Relaxed structures: Pnma Ca3SiO(110) on Pbam Pb3O4(110)

1 cell of Ca3SiO(110) on 2 of Pb3O4(110), with [001] along [001]; the film is strained by +4.5% and +3.4% in the plane and −1.5% along its normal. The learned potential PET-MAD placed the film on the substrate, for up to three pairs of terminations. DFT then relaxed up to 6 Å on each side of the interface, with the rest of the substrate held and the rest of the film rigid, and the same atoms of each slab alone.

The interface (54 Ca, 82 O, 48 Pb and 18 Si atoms), relaxed in r2SCAN+rVV10:
202
Lattice="6.878 0 0 0 12.0012 0 0 0 60.48" pbc="T T F"
O 3.436 10.559 7.237
O 6.875 10.559 7.237
Pb 1.721 3.037 7.374
Pb 5.16 3.037 7.374
Pb 1.718 9.082 7.454
Pb 5.157 9.082 7.454
O 1.721 5.42 7.731
O 5.16 5.42 7.731
O 1.72 1.005 8.702
O 5.159 1.005 8.702
O 0.003 3.388 8.831
O 3.442 3.388 8.831
Pb 0.001 5.602 9.071
Pb 3.44 5.602 9.071
Pb 3.438 11.629 9.062
Pb 6.877 11.629 9.062
O 0 7.763 9.343
O 3.439 7.763 9.343
O 1.717 10.24 9.489
O 5.156 10.24 9.489
O 1.72 5.706 10.523
O 5.159 5.706 10.523
Pb 1.72 2.165 10.851
Pb 5.159 2.165 10.851
Pb 1.719 8.104 10.898
Pb 5.158 8.104 10.898
O 0.001 0.591 10.998
O 3.44 0.591 10.998
O 0 6.723 12.797
O 3.439 6.723 12.797
Pb 1.72 11.207 12.915
Pb 5.159 11.207 12.915
Pb 1.72 5.146 13.002
Pb 5.159 5.146 13.002
O 1.72 1.618 13.296
O 5.159 1.618 13.296
O 1.72 9.086 14.307
O 5.159 9.086 14.307
O 0 11.577 14.461
O 3.439 11.577 14.461
Pb 0 1.723 14.714
Pb 3.439 1.723 14.714
Pb 0 7.724 14.714
Pb 3.439 7.724 14.714
O 0 3.872 14.966
O 3.439 3.872 14.966
O 1.72 6.362 15.12
O 5.159 6.362 15.12
O 1.72 1.829 16.131
O 5.159 1.829 16.131
Pb 1.72 10.302 16.425
Pb 5.159 10.302 16.425
Pb 1.72 4.242 16.512
Pb 5.159 4.242 16.512
O 0 8.726 16.631
O 3.439 8.726 16.631
O 0 2.861 18.403
O 3.439 2.861 18.403
Pb 1.72 7.345 18.522
Pb 5.159 7.345 18.522
Pb 1.72 1.284 18.608
Pb 5.159 1.284 18.608
O 1.72 9.757 18.903
O 5.159 9.757 18.903
O 1.72 5.224 19.914
O 5.159 5.224 19.914
O 0 7.715 20.068
O 3.439 7.715 20.068
Pb 0 3.862 20.32
Pb 3.439 3.862 20.32
Pb 0 9.863 20.32
Pb 3.439 9.863 20.32
O 0 0.009 20.573
O 3.439 0.009 20.573
O 1.72 2.5 20.727
O 5.159 2.5 20.727
O 1.72 9.968 21.738
O 5.159 9.968 21.738
Pb 1.72 6.44 22.032
Pb 5.159 6.44 22.032
Pb 1.72 0.38 22.119
Pb 5.159 0.38 22.119
O 0 4.864 22.237
O 3.439 4.864 22.237
Pb 1.743 3.481 23.785
O 6.764 10.954 24.086
Pb 5.185 3.257 24.169
Pb 1.66 9.492 24.191
O 3.399 11.011 24.201
Pb 5.061 9.463 24.43
O 5.16 5.827 24.521
O 1.743 5.964 24.481
O 1.493 1.296 25.362
O 0.162 3.806 25.401
O 3.336 3.74 25.511
O 5.249 1.497 25.731
Pb 0.023 5.875 25.918
Pb 3.434 5.931 25.858
Pb 6.778 11.981 26.029
Pb 3.319 0.091 26.155
O 1.515 10.485 26.42
O 0.024 7.956 26.468
O 3.363 8.061 26.481
O 5.253 10.462 26.618
Pb 1.884 2.95 27.113
O 1.806 5.475 27.366
O 5.083 5.892 27.361
Pb 1.652 8.781 27.736
Pb 5.669 2.861 27.797
Pb 5.129 8.083 27.906
O 6.586 0.568 28.131
Ca 4.881 11.276 28.89
Ca 2.407 5.179 29.547
O 3.374 0.782 29.663
Ca 1.165 1.044 29.66
Si 3.842 2.426 29.673
O 4.329 10.326 30.884
O 0.811 4.452 30.952
Ca 5.893 3.32 31.803
Ca 3.879 0.301 31.925
Ca 2.786 9.121 31.926
Ca 0.363 6.252 32.149
Si 4.038 6.278 32.138
Ca 6.008 9.711 32.122
Ca 2.348 3.497 32.287
Si 0.705 0.315 32.355
O 0.702 8.332 33.309
O 4.14 2.342 33.409
Ca 5.823 1.193 34.616
Ca 4.417 4.322 34.715
Ca 2.305 7.13 34.68
Ca 5.718 7.587 34.723
Ca 1.004 10.312 34.718
Ca 2.43 1.436 34.805
Si 0.666 4.355 34.803
Si 4.136 10.325 34.752
O 0.706 0.338 36.057
O 4.145 6.338 36.056
Ca 5.876 11.165 37.292
Ca 0.431 2.343 37.382
Si 4.144 2.32 37.403
Ca 2.541 5.096 37.371
Ca 5.981 5.579 37.404
Ca 3.87 8.33 37.39
Si 0.705 8.357 37.371
Ca 2.437 11.509 37.484
O 0.704 4.337 38.723
O 4.144 10.337 38.722
Ca 4.421 0.342 40.048
Ca 2.308 3.094 40.035
Si 4.149 6.355 40.038
Ca 5.852 9.164 39.956
Si 0.71 0.318 40.069
Ca 5.747 3.576 40.07
Ca 0.982 6.329 40.055
Ca 2.413 9.507 40.149
O 4.145 2.335 41.387
O 0.706 8.336 41.387
Ca 5.876 7.162 42.622
Ca 2.541 1.093 42.702
Ca 5.981 1.576 42.735
Ca 3.87 4.327 42.72
Si 0.705 4.354 42.702
Ca 0.431 10.341 42.712
Si 4.144 10.318 42.733
Ca 2.437 7.506 42.814
O 0.704 0.334 44.053
O 4.144 6.334 44.053
Ca 5.852 5.161 45.286
Ca 0.982 2.326 45.386
Si 4.149 2.352 45.369
Si 0.71 8.316 45.399
Ca 4.421 8.34 45.378
Ca 2.308 11.092 45.366
Ca 5.747 11.574 45.4
Ca 2.413 5.503 45.48
O 0.706 4.332 46.718
O 4.145 10.333 46.718
Si 0.717 0.319 47.98
Ca 3.795 0.346 47.99
Ca 5.876 3.159 47.953
Si 4.181 6.32 48.004
Ca 0.378 6.347 48.076
Ca 2.53 9.132 48.06
Ca 5.961 9.552 48.13
Ca 2.467 3.539 48.181
O 4.15 2.313 49.288
O 0.697 8.347 49.5
Ca 5.844 1.093 50.352
Ca 2.41 6.991 50.54
Si 4.132 10.299 50.535
Ca 4.635 4.245 50.75
Si 0.825 4.336 50.7
Ca 0.987 10.463 50.805
Ca 2.474 1.461 50.91
Ca 5.616 7.459 50.91
O 4.03 6.168 51.819
O 0.331 0.368 52
Ca 5.16 11.59 53.011
Ca 0.247 2.355 53.131
Si 4.171 2.313 53.159
Ca 2.924 4.947 53.218

The strained slab of Pnma Ca3SiO(110) alone (54 Ca, 18 O and 18 Si atoms), relaxed in r2SCAN+rVV10:
90
Lattice="6.878 0 0 0 12.0012 0 0 0 38.4" pbc="T T F"
Ca 1.093 2.264 7.427
Si 4.062 2.33 7.406
Ca 5.279 11.702 7.354
Ca 3.049 5.039 7.583
O 1.024 4.252 8.591
O 4.218 10.474 8.771
Ca 5.757 3.213 9.639
Ca 2.632 9.194 9.705
Ca 0.432 6.159 9.844
Si 0.536 0.319 9.856
Ca 3.641 0.37 9.877
Si 4.115 6.363 10.005
Ca 5.83 9.644 10.039
Ca 2.347 3.435 10.216
O 0.69 8.304 11.069
O 4.1 2.329 11.304
Ca 5.832 1.147 12.39
Ca 2.321 7.138 12.465
Ca 5.753 7.522 12.543
Ca 0.987 10.307 12.512
Si 0.647 4.346 12.581
Ca 4.43 4.309 12.579
Si 4.08 10.334 12.571
Ca 2.445 1.457 12.741
O 0.681 0.324 13.867
O 4.12 6.324 13.867
Ca 5.851 11.152 15.102
Ca 0.406 2.329 15.192
Si 4.119 2.305 15.213
Ca 2.516 5.082 15.181
Ca 5.956 5.565 15.214
Si 0.68 8.343 15.182
Ca 3.845 8.316 15.2
Ca 2.412 11.495 15.294
O 0.68 4.323 16.533
O 4.119 10.323 16.533
Ca 2.283 3.08 17.846
Si 4.124 6.341 17.849
Ca 5.827 9.15 17.766
Si 0.685 0.304 17.879
Ca 4.396 0.328 17.858
Ca 5.723 3.562 17.88
Ca 0.957 6.315 17.866
Ca 2.388 9.493 17.959
O 4.12 2.321 19.197
O 0.681 8.322 19.198
Ca 5.851 7.148 20.433
Ca 2.516 1.079 20.512
Ca 5.956 1.562 20.545
Si 0.68 4.34 20.512
Ca 3.845 4.313 20.531
Ca 0.406 10.327 20.523
Si 4.119 10.304 20.544
Ca 2.412 7.492 20.625
O 0.68 0.32 21.864
O 4.119 6.32 21.863
Ca 5.827 5.147 23.097
Ca 0.957 2.312 23.196
Si 4.124 2.338 23.179
Si 0.685 8.302 23.21
Ca 4.396 8.326 23.189
Ca 2.283 11.078 23.176
Ca 5.723 11.56 23.211
Ca 2.388 5.489 23.29
O 0.681 4.319 24.528
O 4.12 10.319 24.528
Si 0.692 0.304 25.791
Ca 3.77 0.333 25.801
Ca 5.851 3.145 25.763
Si 4.157 6.306 25.815
Ca 0.353 6.333 25.886
Ca 2.505 9.118 25.87
Ca 5.936 9.538 25.94
Ca 2.443 3.525 25.991
O 4.125 2.3 27.098
O 0.672 8.333 27.311
Ca 5.82 1.079 28.162
Si 4.108 10.285 28.346
Ca 2.385 6.977 28.35
Si 0.8 4.322 28.511
Ca 4.61 4.231 28.56
Ca 0.962 10.449 28.615
Ca 2.449 1.447 28.721
Ca 5.591 7.445 28.721
O 4.006 6.154 29.63
O 0.307 0.354 29.81
Ca 5.136 11.576 30.822
Ca 0.223 2.341 30.941
Si 4.147 2.299 30.969
Ca 2.9 4.933 31.029

The interface (54 Ca, 82 O, 48 Pb and 18 Si atoms), relaxed in r2SCAN+rVV10:
202
Lattice="6.878 0 0 0 12.0012 0 0 0 60.48" pbc="T T F"
O 3.436 10.559 7.285
O 6.875 10.559 7.285
Pb 1.721 3.037 7.421
Pb 5.16 3.037 7.421
Pb 1.718 9.082 7.502
Pb 5.157 9.082 7.502
O 1.721 5.42 7.779
O 5.16 5.42 7.779
O 1.72 1.005 8.75
O 5.159 1.005 8.75
O 0.003 3.388 8.878
O 3.442 3.388 8.878
Pb 0.001 5.602 9.118
Pb 3.44 5.602 9.118
Pb 3.438 11.629 9.11
Pb 6.877 11.629 9.11
O 0 7.763 9.39
O 3.439 7.763 9.39
O 1.717 10.24 9.537
O 5.156 10.24 9.537
O 1.72 5.706 10.57
O 5.159 5.706 10.57
Pb 1.72 2.165 10.899
Pb 5.159 2.165 10.899
Pb 1.719 8.104 10.945
Pb 5.158 8.104 10.945
O 0.001 0.591 11.045
O 3.44 0.591 11.045
O 0 6.723 12.844
O 3.439 6.723 12.844
Pb 1.72 5.146 13.049
Pb 5.159 5.146 13.049
Pb 1.72 11.207 12.963
Pb 5.159 11.207 12.963
O 1.72 1.618 13.344
O 5.159 1.618 13.344
O 1.72 9.086 14.355
O 5.159 9.086 14.355
O 0 11.577 14.509
O 3.439 11.577 14.509
Pb 0 1.723 14.761
Pb 3.439 1.723 14.761
Pb 0 7.724 14.761
Pb 3.439 7.724 14.761
O 0 3.872 15.014
O 3.439 3.872 15.014
O 1.72 6.362 15.168
O 5.159 6.362 15.168
O 1.72 1.829 16.179
O 5.159 1.829 16.179
Pb 1.72 10.302 16.473
Pb 5.159 10.302 16.473
Pb 1.72 4.242 16.56
Pb 5.159 4.242 16.56
O 0 8.726 16.678
O 3.439 8.726 16.678
O 0 2.861 18.451
O 3.439 2.861 18.451
Pb 1.72 7.345 18.569
Pb 5.159 7.345 18.569
Pb 1.72 1.284 18.656
Pb 5.159 1.284 18.656
O 1.72 9.757 18.95
O 5.159 9.757 18.95
O 1.72 5.224 19.961
O 5.159 5.224 19.961
O 0 7.715 20.115
O 3.439 7.715 20.115
Pb 0 3.862 20.368
Pb 3.439 3.862 20.368
Pb 0 9.863 20.368
Pb 3.439 9.863 20.368
O 0 0.009 20.62
O 3.439 0.009 20.62
O 1.72 2.5 20.775
O 5.159 2.5 20.775
O 1.72 9.968 21.785
O 5.159 9.968 21.785
Pb 1.72 6.44 22.08
Pb 5.159 6.44 22.08
Pb 1.72 0.38 22.166
Pb 5.159 0.38 22.166
O 0 4.864 22.285
O 3.439 4.864 22.285
Pb 5.309 3.583 23.79
Pb 1.978 3.147 24.133
O 0.064 10.956 24.1
Pb 5.242 9.485 24.254
O 3.622 11.028 24.336
Pb 1.869 9.471 24.356
O 5.287 5.821 24.529
O 2.132 6.205 24.472
O 0.14 3.624 25.232
O 1.763 1.274 25.425
O 5.4 1.381 25.459
O 3.504 3.754 25.813
Pb 3.649 6.077 25.91
Pb 0.133 0.007 26.002
Pb 0.302 5.967 26.023
Pb 3.535 0.15 26.318
O 0.181 8.301 26.388
O 3.535 8.267 26.432
O 1.756 10.617 26.511
O 5.487 10.678 26.858
Pb 5.765 2.898 27.006
O 5.232 6.248 27.432
Pb 2.21 3.386 27.592
O 2.598 5.564 27.799
Pb 5.337 8.495 27.775
Pb 1.826 8.833 27.786
O 6.81 0.983 27.994
Ca 5.557 11.484 29.058
Ca 4.331 5.299 29.207
Si 3.919 2.078 29.598
Ca 0.378 2.053 29.872
O 2.554 2.023 30.58
O 6.841 0.01 30.968
O 3.38 5.812 31.123
Ca 1.706 6.997 31.81
Ca 1.971 0.355 32.05
Ca 2.975 3.829 32.065
Si 6.598 4.006 32.2
Si 3.546 9.791 32.244
Ca 6.58 10.02 32.177
Ca 5.324 1.048 32.298
Ca 4.93 6.726 32.378
O 6.862 7.895 33.356
O 3.368 1.818 33.513
Ca 1.745 8.962 34.623
Ca 1.478 2.538 34.778
Ca 4.87 3.157 34.808
Ca 0.226 5.877 34.759
Si 6.833 11.798 34.825
Si 3.317 5.893 34.898
Ca 5.171 8.775 34.895
Ca 3.639 11.877 34.857
O 6.811 3.848 36.125
O 3.372 9.848 36.125
Si 3.371 1.829 37.44
Ca 5.207 5.09 37.44
Ca 1.663 11.022 37.36
Ca 6.536 1.856 37.459
Ca 1.769 4.607 37.473
Ca 3.097 7.843 37.45
Si 6.809 7.867 37.472
Ca 5.103 10.678 37.552
O 3.37 5.849 38.791
O 6.81 11.85 38.791
Ca 1.64 1.022 40.025
Si 6.815 3.831 40.107
Ca 3.648 3.857 40.124
Ca 1.535 6.61 40.139
Ca 4.974 7.092 40.104
Ca 0.209 9.844 40.116
Si 3.376 9.868 40.138
Ca 5.079 0.679 40.218
O 3.372 1.85 41.456
O 6.811 7.851 41.456
Ca 1.663 3.024 42.691
Si 3.371 5.832 42.771
Ca 6.536 5.859 42.789
Ca 1.769 8.61 42.803
Ca 5.207 9.093 42.77
Ca 3.097 11.846 42.781
Si 6.809 11.87 42.802
Ca 5.103 2.68 42.883
O 6.81 3.852 44.122
O 3.37 9.852 44.122
Ca 0.209 1.846 45.447
Ca 1.64 5.025 45.355
Si 6.815 7.834 45.438
Ca 4.974 11.095 45.435
Si 3.376 1.87 45.468
Ca 5.079 4.682 45.549
Ca 3.648 7.86 45.455
Ca 1.535 10.613 45.469
O 3.372 5.854 46.787
O 6.811 11.854 46.787
Ca 1.663 7.027 48.022
Si 3.409 9.79 48.022
Ca 1.911 0.508 48.072
Ca 5.305 1.191 48.116
Ca 3.072 3.842 48.088
Si 6.79 3.899 48.083
Ca 5.055 6.739 48.237
Ca 6.486 9.868 48.171
O 3.416 1.862 49.346
O 6.758 7.828 49.538
Ca 1.457 2.385 50.642
Ca 0.176 5.666 50.643
Ca 1.736 9.026 50.588
Si 3.248 5.982 50.651
Si 0.051 11.689 50.75
Ca 4.803 3.322 50.843
Ca 3.902 11.918 50.774
Ca 4.939 8.756 51.033
O 3.296 9.999 51.862
O 0.101 3.721 52.013
Si 3.301 1.861 53.108
Ca 2.092 4.457 53.06
Ca 6.346 1.878 53.228
Ca 2.094 11.199 53.196

The strained slab of Pnma Ca3SiO(110) alone (54 Ca, 18 O and 18 Si atoms), relaxed in r2SCAN+rVV10:
90
Lattice="6.878 0 0 0 12.0012 0 0 0 38.4" pbc="T T F"
Ca 0.616 1.773 7.418
Si 3.692 1.78 7.501
Ca 4.892 4.438 7.461
Ca 4.906 11.191 7.555
O 0.001 11.915 8.628
O 3.699 5.636 8.797
Ca 2.039 6.861 9.632
Ca 2.176 0.33 9.778
Ca 3.106 3.729 9.881
Si 0.052 3.932 9.881
Ca 5.525 1.223 9.997
Si 3.765 9.663 9.964
Ca 6.834 9.975 10.015
Ca 5.238 6.607 10.085
O 0.232 7.81 11.113
O 3.566 1.767 11.291
Ca 1.959 8.868 12.414
Ca 1.691 2.453 12.544
Ca 0.494 5.771 12.493
Ca 5.074 3.117 12.588
Si 3.589 5.847 12.617
Si 0.199 11.732 12.552
Ca 3.901 11.799 12.575
Ca 5.379 8.623 12.661
O 0.176 3.784 13.87
O 3.615 9.785 13.871
Ca 1.906 10.958 15.106
Si 3.614 1.765 15.185
Ca 6.778 1.792 15.204
Ca 2.011 4.543 15.218
Ca 5.45 5.026 15.185
Si 0.174 7.803 15.217
Ca 3.34 7.779 15.196
Ca 5.346 10.614 15.298
O 3.613 5.785 16.537
O 0.175 11.786 16.537
Ca 1.883 0.958 17.77
Ca 5.217 7.028 17.849
Si 0.18 3.767 17.852
Ca 3.891 3.793 17.869
Ca 1.778 6.546 17.884
Ca 0.452 9.78 17.862
Si 3.619 9.804 17.883
Ca 5.322 0.615 17.963
O 3.615 1.786 19.201
O 0.176 7.787 19.201
Ca 1.906 2.96 20.436
Si 3.614 5.768 20.516
Ca 6.778 5.795 20.534
Ca 2.011 8.546 20.549
Ca 5.45 9.029 20.516
Si 0.174 11.806 20.547
Ca 3.34 11.782 20.526
Ca 5.346 2.616 20.628
O 0.175 3.788 21.867
O 3.613 9.788 21.867
Ca 1.883 4.961 23.101
Ca 0.452 1.782 23.192
Si 3.619 1.806 23.213
Si 0.18 7.77 23.183
Ca 3.891 7.796 23.2
Ca 1.778 10.549 23.215
Ca 5.217 11.031 23.18
Ca 5.322 4.619 23.294
O 3.615 5.79 24.532
O 0.176 11.79 24.532
Ca 2.154 0.444 25.817
Si 0.155 3.835 25.828
Ca 3.315 3.778 25.833
Ca 1.906 6.963 25.767
Si 3.652 9.727 25.767
Ca 5.548 1.127 25.862
Ca 6.729 9.804 25.917
Ca 5.298 6.675 25.983
O 3.659 1.798 27.091
O 0.123 7.764 27.283
Ca 1.978 8.962 28.333
Ca 1.7 2.321 28.388
Ca 0.419 5.602 28.388
Si 3.491 5.918 28.396
Si 0.293 11.625 28.495
Ca 4.145 11.854 28.519
Ca 5.046 3.258 28.588
Ca 5.182 8.692 28.779
O 3.538 9.935 29.607
O 0.344 3.657 29.759
Ca 2.335 4.393 30.805
Si 3.544 1.798 30.854
Ca 2.337 11.135 30.941
Ca 6.589 1.814 30.974

The interface (54 Ca, 82 O, 48 Pb and 18 Si atoms), relaxed in r2SCAN+rVV10:
202
Lattice="6.878 0 0 0 12.0012 0 0 0 60.48" pbc="T T F"
O 3.436 10.559 7.09
O 6.875 10.559 7.09
Pb 1.721 3.037 7.226
Pb 5.16 3.037 7.226
Pb 1.718 9.082 7.307
Pb 5.157 9.082 7.307
O 1.721 5.42 7.584
O 5.16 5.42 7.584
O 1.72 1.005 8.555
O 5.159 1.005 8.555
O 0.003 3.388 8.684
O 3.442 3.388 8.684
Pb 0.001 5.602 8.924
Pb 3.44 5.602 8.924
Pb 3.438 11.629 8.915
Pb 6.877 11.629 8.915
O 0 7.763 9.196
O 3.439 7.763 9.196
O 1.717 10.24 9.342
O 5.156 10.24 9.342
O 1.72 5.706 10.376
O 5.159 5.706 10.376
Pb 1.72 2.165 10.704
Pb 5.159 2.165 10.704
Pb 1.719 8.104 10.751
Pb 5.158 8.104 10.751
O 0.001 0.591 10.85
O 3.44 0.591 10.85
O 0 6.723 12.65
O 3.439 6.723 12.65
Pb 1.72 11.207 12.768
Pb 5.159 11.207 12.768
Pb 1.72 5.146 12.855
Pb 5.159 5.146 12.855
O 1.72 1.618 13.149
O 5.159 1.618 13.149
O 1.72 9.086 14.16
O 5.159 9.086 14.16
O 0 11.577 14.314
O 3.439 11.577 14.314
Pb 0 1.723 14.567
Pb 3.439 1.723 14.567
Pb 0 7.724 14.567
Pb 3.439 7.724 14.567
O 0 3.872 14.819
O 3.439 3.872 14.819
O 1.72 6.362 14.973
O 5.159 6.362 14.973
O 1.72 1.829 15.984
O 5.159 1.829 15.984
Pb 1.72 10.302 16.278
Pb 5.159 10.302 16.278
Pb 1.72 4.242 16.365
Pb 5.159 4.242 16.365
O 0 8.726 16.484
O 3.439 8.726 16.484
O 0 2.861 18.256
O 3.439 2.861 18.256
Pb 1.72 7.345 18.375
Pb 5.159 7.345 18.375
Pb 1.72 1.284 18.461
Pb 5.159 1.284 18.461
O 1.72 9.757 18.756
O 5.159 9.757 18.756
O 1.72 5.224 19.766
O 5.159 5.224 19.766
O 0 7.715 19.921
O 3.439 7.715 19.921
Pb 0 3.862 20.173
Pb 3.439 3.862 20.173
Pb 0 9.863 20.173
Pb 3.439 9.863 20.173
O 0 0.009 20.426
O 3.439 0.009 20.426
O 1.72 2.5 20.58
O 5.159 2.5 20.58
O 1.72 9.968 21.591
O 5.159 9.968 21.591
Pb 1.72 6.44 21.885
Pb 5.159 6.44 21.885
Pb 1.72 0.38 21.972
Pb 5.159 0.38 21.972
O 0 4.864 22.09
O 3.439 4.864 22.09
Pb 1.423 3.51 23.788
Pb 4.822 3.621 23.907
Pb 1.635 9.441 23.919
O 6.869 10.926 23.909
O 3.26 11.014 24.053
Pb 5.029 9.508 24.183
O 2.003 5.583 24.341
O 4.837 5.865 24.253
O 6.684 3.945 25.285
O 1.978 1.567 25.445
Pb 0.021 6.478 25.353
O 5.183 1.36 25.559
Pb 3.485 6.073 25.945
Pb 3.47 0.122 26.014
O 3.723 3.899 25.985
Pb 0.064 11.807 26.056
O 3.477 8.221 26.182
O 4.982 10.602 26.247
O 0.188 8.89 26.466
Pb 5.528 2.974 27.029
Pb 1.936 3.002 27.152
O 1.725 6.142 27.234
O 5.373 6.279 27.246
O 2.342 10.86 27.33
Pb 5.208 8.779 27.659
Pb 1.891 8.639 27.781
O 3.423 1.534 28.016
O 0.405 1.334 28.639
Ca 0.137 5.592 28.714
Ca 2.116 11.961 29.217
Ca 4.107 2.466 29.886
Si 0.408 2.338 29.953
O 0.278 6.235 30.876
O 3.735 0.454 30.993
Ca 2.049 7.045 31.921
Ca 0.052 4.291 31.986
Ca 5.691 7.457 31.962
Ca 5.723 0.771 32.14
Ca 3.524 10.414 32.111
Si 0.456 10.185 32.206
Si 3.684 4.303 32.295
Ca 2.221 1.417 32.353
O 3.779 8.27 33.251
O 0.304 2.189 33.546
Ca 3.973 6.238 34.683
Ca 1.949 9.027 34.705
Ca 5.41 9.406 34.682
Si 3.787 0.162 34.838
Ca 5.33 2.995 34.757
Ca 1.834 3.484 34.771
Si 0.276 6.255 34.771
Ca 0.557 0.231 34.855
O 3.741 4.207 36.09
O 0.303 10.207 36.09
Ca 2.033 5.38 37.325
Si 0.301 2.225 37.436
Ca 3.467 2.201 37.415
Ca 0.027 8.215 37.423
Si 3.74 8.189 37.405
Ca 2.138 10.966 37.437
Ca 5.577 11.449 37.404
Ca 5.473 5.036 37.517
O 3.74 0.207 38.756
O 0.302 6.208 38.756
Ca 2.01 7.381 39.989
Ca 1.905 0.968 40.103
Ca 5.344 1.45 40.069
Ca 0.578 4.202 40.081
Si 3.746 4.226 40.102
Si 0.307 10.19 40.072
Ca 4.017 10.216 40.088
Ca 5.449 7.039 40.182
O 0.303 2.209 41.42
O 3.741 8.21 41.421
Si 3.74 0.19 42.735
Ca 5.577 3.451 42.735
Ca 3.467 6.204 42.746
Ca 2.033 9.383 42.655
Ca 0.027 0.217 42.754
Ca 2.138 2.968 42.768
Si 0.301 6.228 42.767
Ca 5.473 9.039 42.847
O 3.74 4.21 44.086
O 0.302 10.211 44.086
Ca 2.01 11.384 45.32
Si 0.307 2.192 45.402
Ca 4.017 2.218 45.419
Ca 1.905 4.971 45.434
Ca 5.344 5.453 45.399
Ca 0.578 8.205 45.411
Si 3.746 8.229 45.433
Ca 5.449 11.042 45.513
O 3.741 0.212 46.751
O 0.303 6.212 46.751
Ca 2.033 1.385 47.986
Si 3.684 4.206 48.03
Ca 6.858 4.185 48.05
Ca 5.526 7.424 48.03
Si 0.338 10.195 48.008
Ca 5.575 0.89 48.115
Ca 3.405 10.184 48.124
Ca 2.049 7.018 48.153
O 0.294 2.197 49.311
O 3.691 8.17 49.493
Ca 5.258 2.736 50.641
Ca 3.975 6.005 50.609
Si 0.19 6.314 50.592
Ca 5.488 9.406 50.583
Si 3.839 0.038 50.743
Ca 1.746 3.622 50.747
Ca 0.814 0.252 50.762
Ca 1.813 9.076 50.961
O 0.196 10.339 51.844
O 3.907 4.079 51.982
Ca 5.917 4.816 53.021
Si 0.226 2.212 53.079
Ca 3.258 2.258 53.214
Ca 5.882 11.555 53.181

The strained slab of Pnma Ca3SiO(110) alone (54 Ca, 18 O and 18 Si atoms), relaxed in r2SCAN+rVV10:
90
Lattice="6.878 0 0 0 12.0012 0 0 0 38.4" pbc="T T F"
Ca 4.103 2.028 7.401
Ca 1.495 4.699 7.44
Si 0.292 2.046 7.491
Ca 1.495 11.454 7.556
O 3.48 0.179 8.621
O 0.322 5.911 8.783
Ca 5.576 7.169 9.665
Ca 5.649 0.625 9.798
Ca 6.587 4.008 9.865
Si 3.544 4.19 9.869
Ca 2.128 1.491 9.975
Si 0.364 9.951 9.976
Ca 3.444 10.252 10.012
Ca 1.89 6.847 10.054
O 3.717 8.088 11.107
O 0.192 2.046 11.287
Ca 1.736 3.374 12.534
Ca 3.997 6.055 12.492
Ca 5.386 9.194 12.462
Si 3.71 0.027 12.559
Ca 0.523 0.071 12.566
Ca 5.238 2.767 12.583
Si 0.199 6.107 12.591
Ca 1.927 8.848 12.608
O 3.672 4.066 13.865
O 0.233 10.067 13.865
Ca 1.964 5.239 15.1
Si 0.232 2.084 15.211
Ca 3.398 2.06 15.19
Si 3.671 8.048 15.18
Ca 6.836 8.075 15.198
Ca 2.069 10.826 15.212
Ca 5.508 11.309 15.179
Ca 5.403 4.895 15.292
O 3.671 0.067 16.531
O 0.232 6.068 16.53
Ca 5.274 1.31 17.843
Ca 1.94 7.241 17.764
Si 0.238 10.05 17.846
Ca 1.836 0.828 17.878
Ca 0.509 4.062 17.856
Si 3.677 4.086 17.877
Ca 3.948 10.075 17.863
Ca 5.38 6.898 17.957
O 0.233 2.069 19.195
O 3.672 8.069 19.195
Ca 1.964 9.242 20.43
Si 3.671 0.05 20.51
Ca 6.836 0.076 20.529
Ca 2.069 2.828 20.543
Ca 5.508 3.311 20.51
Si 0.232 6.087 20.541
Ca 3.398 6.064 20.521
Ca 5.403 8.898 20.622
O 3.671 4.07 21.861
O 0.232 10.071 21.861
Ca 1.94 11.244 23.095
Si 0.238 2.051 23.177
Ca 3.948 2.077 23.194
Ca 1.836 4.831 23.209
Ca 5.274 5.313 23.174
Ca 0.509 8.065 23.186
Si 3.677 8.089 23.207
Ca 5.38 10.901 23.288
O 3.672 0.071 24.526
O 0.233 6.072 24.526
Ca 1.964 1.244 25.761
Ca 6.789 4.045 25.825
Si 3.615 4.065 25.805
Ca 5.457 7.283 25.805
Si 0.269 10.054 25.783
Ca 5.506 0.749 25.89
Ca 1.98 6.878 25.928
Ca 3.336 10.043 25.899
O 0.225 2.057 27.086
O 3.622 8.029 27.268
Ca 5.189 2.595 28.416
Ca 3.906 5.864 28.384
Si 0.12 6.174 28.367
Ca 5.419 9.266 28.358
Ca 0.745 0.112 28.537
Ca 1.676 3.482 28.522
Si 3.77 11.899 28.518
Ca 1.744 8.936 28.735
O 0.127 10.199 29.619
O 3.838 3.938 29.757
Ca 5.848 4.675 30.796
Si 0.157 2.071 30.854
Ca 3.188 2.118 30.988
Ca 5.813 11.414 30.956
